Relaxed point defects in Cu2CdGeSe4 (I-42m)

Each is one defect in a periodic cell, named by the atoms that it adds and removes. Nearby atoms may have rearranged, and its site needn't be the most stable one. Unless it was free, the lattice is the bulk crystal's, which may come from another functional.

Ge in place of one Se atom (Cd6Cu12Ge7Se23, charge -2), relaxed in r2SCAN+rVV10:
48
Lattice="2.8747 -8.624 -5.5069 2.8747 8.624 -5.5069 8.624 -2.8747 5.5069" pbc="T T T"
Cu 5.72 -2.845 -8.307
Cu 5.649 2.859 -8.315
Se 4.466 -4.413 -7.013
Se 7.078 -1.363 -6.999
Se 4.363 1.311 -6.963
Cd 2.917 -2.93 -5.511
Cd 8.668 -2.856 -5.503
Ge 5.758 -0.015 -5.524
Cd 2.871 2.884 -5.459
Ge 5.635 -5.871 -5.396
Cd 3.059 -8.465 -5.324
Se 7.118 -4.39 -4.092
Se 12.821 -4.396 -4.072
Se 7.098 1.343 -4.052
Se 4.431 -1.33 -4.014
Se 10.208 -1.311 -4.02
Se 4.434 4.47 -4.039
Ge 4.438 -7.062 -3.707
Cu 5.763 -8.722 -2.842
Cu 8.553 -5.761 -2.764
Cu 5.763 -2.927 -2.774
Cu 11.487 -2.914 -2.752
Cu 2.881 0.017 -2.767
Cu 8.624 -0.003 -2.773
Cu 5.76 2.898 -2.787
Cu 11.445 2.923 -2.7
Se 7.251 -7.384 -1.571
Se 4.126 -4.238 -1.577
Se 9.997 -9.978 -1.464
Se 9.939 -4.251 -1.488
Se 7.284 -1.552 -1.504
Se 1.525 -1.5 -1.499
Se 9.936 1.533 -1.469
Se 4.206 1.585 -1.524
Se 7.315 4.197 -1.513
Cd 5.732 -5.769 -0.157
Ge 8.674 -8.578 -0.023
Ge 8.63 -2.882 -0.021
Ge 2.917 -2.825 -0.045
Cd 5.697 0.029 -0.038
Ge 8.602 2.868 0.019
Se 7.27 -4.24 1.412
Se 9.923 -7.218 1.543
Se 4.293 -1.588 1.513
Se 9.914 -1.542 1.511
Se 7.256 1.537 1.492
Cu 5.836 -2.91 2.784
Cu 8.612 0.039 2.791

Ge in place of one Se atom (Cd6Cu12Ge7Se23, charge -1, atomic moments summing to 0.7 μB), relaxed in r2SCAN+rVV10:
48
Lattice="2.8747 -8.624 -5.5069 2.8747 8.624 -5.5069 8.624 -2.8747 5.5069" pbc="T T T"
Cu 5.69 -2.87 -8.323
Cu 8.602 -0.105 -8.178
Cu 5.64 2.85 -8.17
Se 4.452 -4.426 -7.008
Se 7.03 -1.4 -6.976
Se 4.345 1.274 -6.949
Cd 2.931 -2.887 -5.538
Cd 8.69 -2.872 -5.51
Ge 5.754 -0.015 -5.493
Cd 2.86 2.897 -5.464
Cd 3.029 -8.479 -5.371
Ge 5.657 -5.852 -5.419
Se 7.117 -4.387 -4.097
Se 12.819 -4.402 -4.088
Se 4.423 -1.325 -3.999
Se 10.204 -1.309 -4.017
Se 7.095 1.339 -4.031
Se 4.434 4.464 -4.033
Ge 4.408 -7.085 -3.737
Cu 8.57 -5.745 -2.788
Cu 5.772 -2.915 -2.793
Cu 11.478 -2.931 -2.776
Cu 2.87 0.014 -2.76
Cu 8.629 0 -2.763
Cu 5.754 2.894 -2.781
Se 9.982 -9.981 -1.498
Se 7.299 -7.347 -1.527
Se 4.178 -4.211 -1.531
Se 9.936 -4.244 -1.492
Se 7.294 -1.56 -1.511
Se 1.523 -1.522 -1.508
Se 9.962 1.545 -1.5
Se 4.195 1.586 -1.524
Se 7.318 4.2 -1.533
Cd 5.753 -5.767 -0.087
Cd 5.735 0.042 -0.068
Ge 8.68 -8.623 -0.02
Ge 8.635 -2.877 -0.02
Ge 2.883 -2.833 -0.04
Ge 8.617 2.869 -0.013
Se 7.279 -4.211 1.449
Se 9.99 -7.275 1.499
Se 4.219 -1.508 1.48
Se 9.926 -1.541 1.504
Se 7.274 1.548 1.476
Cu 8.628 -5.734 2.735
Cu 5.765 -2.855 2.724
Cu 8.615 0.033 2.773

Ge in place of one Cu atom (Cd6Cu11Ge7Se24, charge +3), relaxed in r2SCAN+rVV10:
48
Lattice="2.8747 -8.624 -5.5069 2.8747 8.624 -5.5069 8.624 -2.8747 5.5069" pbc="T T T"
Cu 5.729 -2.888 -8.259
Ge 5.741 2.866 -8.252
Cu 8.632 -0.018 -8.194
Se 4.395 -4.435 -7.024
Se 7.074 -1.357 -7
Se 4.356 1.304 -6.968
Ge 5.801 -5.656 -5.554
Cd 2.964 -2.799 -5.568
Ge 11.474 -0.118 -5.57
Cd 8.646 -2.908 -5.517
Ge 5.85 -0.032 -5.457
Cd 8.698 2.789 -5.454
Ge 5.666 5.784 -5.437
Se 4.431 -7.118 -4.045
Se 7.105 -4.436 -3.983
Se 12.812 -4.434 -3.993
Se 4.427 -1.283 -4.005
Se 10.125 -1.302 -4.012
Se 7.061 1.375 -3.969
Se 4.415 4.4 -3.964
Cu 8.672 -5.747 -2.758
Cu 5.782 -2.864 -2.824
Cu 11.457 -2.855 -2.813
Cu 2.868 0.01 -2.767
Cu 8.575 0.004 -2.747
Cu 5.726 2.865 -2.668
Cu 11.484 2.907 -2.703
Se 9.988 -9.966 -1.545
Se 7.352 -7.297 -1.505
Se 4.253 -4.178 -1.474
Se 9.97 -4.194 -1.502
Se 7.267 -1.557 -1.492
Se 1.565 -1.542 -1.511
Se 4.162 1.526 -1.467
Se 9.925 1.543 -1.51
Se 7.312 4.202 -1.504
Cd 11.409 5.665 -0.061
Ge 8.623 -2.876 -0.023
Cd 5.76 0.012 0.015
Ge 8.615 2.875 -0.008
Cd 11.405 0.086 0.071
Se 9.937 -7.26 1.463
Se 7.306 -4.208 1.475
Se 9.957 -1.578 1.481
Se 4.201 -1.544 1.504
Se 7.312 1.546 1.487
Cu 5.761 -2.883 2.745
Cu 8.648 -0.019 2.689

Ge in place of one Cu atom (Cd6Cu11Ge7Se24, charge +1), relaxed in r2SCAN+rVV10:
48
Lattice="2.8747 -8.624 -5.5069 2.8747 8.624 -5.5069 8.624 -2.8747 5.5069" pbc="T T T"
Cu 5.738 -2.877 -8.256
Ge 5.687 2.849 -8.308
Cu 8.642 -0.071 -8.202
Se 4.431 -4.448 -7.016
Se 7.062 -1.349 -6.983
Se 4.241 1.149 -6.821
Ge 5.824 -5.746 -5.571
Cd 2.95 -2.789 -5.61
Cd 8.644 -2.878 -5.5
Ge 5.734 5.792 -5.461
Ge 5.768 -0.068 -5.434
Cd 8.674 2.839 -5.419
Cd 2.824 2.918 -5.406
Se 4.567 -7.25 -4.183
Se 7.089 -4.435 -4.011
Se 12.842 -4.432 -4.025
Se 4.433 -1.378 -3.956
Se 10.18 -1.299 -4.02
Se 7.082 1.316 -3.992
Se 4.438 4.437 -3.984
Cu 8.606 -5.773 -2.756
Cu 11.447 -2.928 -2.834
Cu 2.892 0.002 -2.768
Cu 8.633 0.002 -2.76
Cu 5.782 2.886 -2.767
Cu 5.834 -2.864 -2.75
Cu 11.428 2.926 -2.674
Se 9.936 -9.915 -1.51
Se 7.239 -7.284 -1.519
Se 9.907 -4.206 -1.522
Se 1.581 -1.567 -1.527
Se 7.329 -1.529 -1.473
Se 4.247 1.541 -1.545
Se 9.941 1.533 -1.467
Se 7.308 4.206 -1.495
Se 4.322 -4.116 -1.368
Ge 8.573 -8.61 -0.054
Ge 8.634 -2.876 0.007
Cd 5.757 0.001 -0.004
Ge 8.61 2.874 0.004
Se 9.789 -7.059 1.316
Se 7.287 -4.164 1.516
Se 9.938 -1.562 1.536
Se 4.227 -1.54 1.506
Se 7.289 1.554 1.499
Cu 8.622 0.014 2.737
Cu 5.743 -2.862 2.759
Cd 8.568 -2.931 5.4

Ge in place of one Cu atom (Cd6Cu11Ge7Se24, charge +2, atomic moments summing to 0.8 μB), relaxed in r2SCAN+rVV10:
48
Lattice="2.8747 -8.624 -5.5069 2.8747 8.624 -5.5069 8.624 -2.8747 5.5069" pbc="T T T"
Cu 5.734 -2.883 -8.26
Ge 5.733 2.856 -8.263
Cu 8.648 -0.044 -8.197
Se 4.418 -4.44 -7.016
Se 7.069 -1.352 -6.996
Se 4.288 1.221 -6.893
Ge 5.81 -5.704 -5.558
Cd 2.953 -2.799 -5.589
Ge 11.459 -0.056 -5.565
Cd 8.638 -2.895 -5.511
Ge 5.805 -0.046 -5.455
Cd 8.687 2.812 -5.435
Ge 5.708 5.792 -5.445
Se 4.508 -7.195 -4.12
Se 7.087 -4.428 -3.996
Se 12.819 -4.436 -4.005
Se 4.419 -1.316 -3.989
Se 10.146 -1.303 -4.02
Se 7.064 1.344 -3.98
Se 4.428 4.419 -3.978
Cu 8.642 -5.755 -2.773
Cu 11.444 -2.889 -2.823
Cu 5.794 -2.847 -2.798
Cu 2.867 0.009 -2.765
Cu 8.608 0.012 -2.755
Cu 5.741 2.869 -2.714
Cu 11.471 2.908 -2.693
Se 9.962 -9.943 -1.527
Se 7.306 -7.287 -1.514
Se 9.936 -4.205 -1.512
Se 1.574 -1.555 -1.512
Se 7.303 -1.541 -1.49
Se 4.199 1.527 -1.501
Se 9.937 1.542 -1.487
Se 7.302 4.202 -1.502
Se 4.305 -4.124 -1.403
Cd 11.422 5.673 -0.079
Ge 8.628 -2.876 -0.012
Cd 5.761 0.001 0.006
Ge 8.612 2.876 -0.007
Cd 11.427 0.067 0.082
Se 9.864 -7.176 1.392
Se 7.305 -4.19 1.497
Se 9.943 -1.564 1.506
Se 4.22 -1.544 1.511
Se 7.305 1.549 1.49
Cu 8.637 0.002 2.722
Cu 5.757 -2.882 2.754

Ge in place of one Cd atom (Cd5Cu12Ge7Se24, charge +2), relaxed in r2SCAN+rVV10:
48
Lattice="2.8747 -8.624 -5.5069 2.8747 8.624 -5.5069 8.624 -2.8747 5.5069" pbc="T T T"
Cu 5.743 -2.83 -8.285
Cu 8.554 -0.009 -8.267
Cu 5.745 2.851 -8.274
Se 4.406 -4.415 -7.047
Se 4.423 1.328 -6.983
Se 7.061 -1.342 -6.945
Ge 5.748 -5.757 -5.595
Cd 8.594 -2.915 -5.465
Ge 5.734 0.011 -5.481
Cd 2.876 2.881 -5.509
Ge 11.475 -0.008 -5.444
Ge 5.766 5.734 -5.444
Se 4.315 -7.159 -4.087
Se 12.92 -4.315 -4.063
Se 7.008 -4.496 -3.993
Se 4.405 -1.334 -3.999
Se 10.154 -1.343 -3.988
Se 7.095 1.351 -4.032
Se 4.415 4.425 -3.988
Cu 8.6 -5.759 -2.751
Cu 5.766 -2.875 -2.767
Cu 11.527 -2.881 -2.764
Cu 8.617 0.016 -2.769
Cu 5.77 2.873 -2.764
Cu 2.852 -0.008 -2.75
Se 7.318 -7.364 -1.533
Se 4.157 -4.154 -1.533
Se 9.958 -4.216 -1.53
Se 7.299 -1.541 -1.518
Se 4.222 1.526 -1.514
Se 9.973 1.556 -1.518
Se 7.297 4.22 -1.487
Se 10.045 -10.056 -1.412
Se 1.473 -1.455 -1.425
Cd 5.74 -5.751 -0.071
Ge 8.642 2.872 -0.054
Cd 11.503 -5.743 -0.011
Ge 8.64 -2.863 -0.039
Ge 0.011 -0.01 -0.004
Cd 5.798 0.016 0.014
Se 7.292 -4.206 1.426
Se 9.954 -7.28 1.514
Se 4.223 -1.523 1.52
Se 9.95 -1.548 1.478
Se 7.347 1.59 1.528
Cu 5.793 -2.87 2.748
Cu 8.634 -5.684 2.753
Cu 8.609 -0.043 2.767

Cd in place of one Cu atom (Cd13Cu23Ge12Se48, charge +1), relaxed in r2SCAN+rVV10:
96
Lattice="-8.624 -8.624 -5.5069 8.624 -8.624 -5.5069 5.7494 -5.7494 11.0139" pbc="T T T"
Se 1.663 -15.856 -9.652
Cd 0.01 -14.372 -8.258
Se 1.49 -12.706 -6.874
Ge -0.017 -11.455 -5.463
Ge 5.753 -11.509 -5.515
Cd -2.878 -8.627 -5.5
Cd 2.87 -8.637 -5.505
Cd 2.946 -14.431 -5.426
Se 4.418 -18.572 -4.019
Se 1.309 -15.929 -3.997
Se -1.305 -12.832 -3.992
Se 4.444 -12.81 -3.987
Se -4.401 -10.197 -4.014
Se 1.326 -10.159 -3.981
Se 7.08 -10.184 -4.02
Se -1.325 -7.089 -4.012
Se 4.423 -7.071 -4.011
Cu 2.87 -17.257 -2.763
Cu 2.866 -11.511 -2.756
Cu 8.619 -11.518 -2.766
Cu 5.694 -8.677 -2.801
Cu -2.871 -5.765 -2.76
Cu 2.872 -5.75 -2.764
Cu 0.004 -14.38 -2.731
Cu 5.762 -14.372 -2.75
Cu -2.857 -11.506 -2.743
Cu -5.71 -8.693 -2.697
Cu 0.006 -8.611 -2.739
Se 4.208 -21.433 -1.516
Se 4.185 -15.686 -1.525
Se 7.302 -13.052 -1.489
Se 1.547 -13.049 -1.489
Se 4.182 -9.971 -1.485
Se 9.941 -9.974 -1.495
Se -1.54 -9.948 -1.493
Se -4.19 -7.307 -1.492
Se 1.557 -7.289 -1.491
Se -1.552 -4.214 -1.499
Se 4.194 -4.209 -1.489
Se 7.154 -7.415 -1.362
Cd 5.8 -17.187 -0.079
Ge 2.877 -14.372 0
Ge 8.638 -14.373 -0.005
Cd 0 -11.504 0.006
Cd 5.744 -11.514 0
Ge 8.644 -8.686 0.046
Ge -2.862 -8.632 0.005
Ge 2.867 -8.625 0.004
Cd 0.002 -5.754 0.003
Ge 2.868 -2.877 0.005
Cd 5.682 -5.711 0.088
Se 4.087 -18.65 1.368
Se 1.529 -15.69 1.48
Se 7.303 -15.695 1.487
Se 4.197 -13.054 1.499
Se -1.555 -13.049 1.492
Se 9.951 -13.05 1.493
Se 1.546 -9.954 1.492
Se 7.285 -9.976 1.517
Se -1.549 -7.297 1.496
Se 4.181 -7.322 1.528
Se 1.55 -4.207 1.495
Cu 8.709 -17.194 2.693
Cu -0.004 -14.369 2.739
Cu 5.749 -14.377 2.741
Cu 11.511 -14.362 2.732
Cu -2.875 -11.492 2.731
Cu 2.879 -11.492 2.743
Cu 8.609 -11.527 2.748
Cu 0.004 -8.62 2.742
Cu 2.823 -17.189 2.805
Cu 5.751 -8.635 2.761
Cu 2.873 -5.747 2.76
Se 4.431 -15.919 4.007
Se 10.202 -15.895 4.015
Se 1.346 -12.833 3.984
Se 7.074 -12.846 4.018
Se -1.318 -10.185 3.987
Se 4.425 -10.184 4.013
Se 10.149 -10.181 3.982
Se 1.327 -7.082 4.012
Se 7.071 -7.081 4.015
Se 4.429 -4.428 4.009
Ge 0.048 -11.485 5.459
Ge 5.748 -11.512 5.507
Ge 11.455 -11.52 5.459
Cd 2.885 -8.624 5.497
Cd 8.614 -8.636 5.507
Ge 5.748 -5.753 5.509
Cd 2.89 -2.891 5.511
Se 1.338 -10.191 6.999
Se 7.07 -10.184 6.995
Se 4.424 -7.081 6.998
Cu 5.734 -8.644 8.245
Se 7.314 -7.329 9.477
Cd 5.705 -5.826 10.924
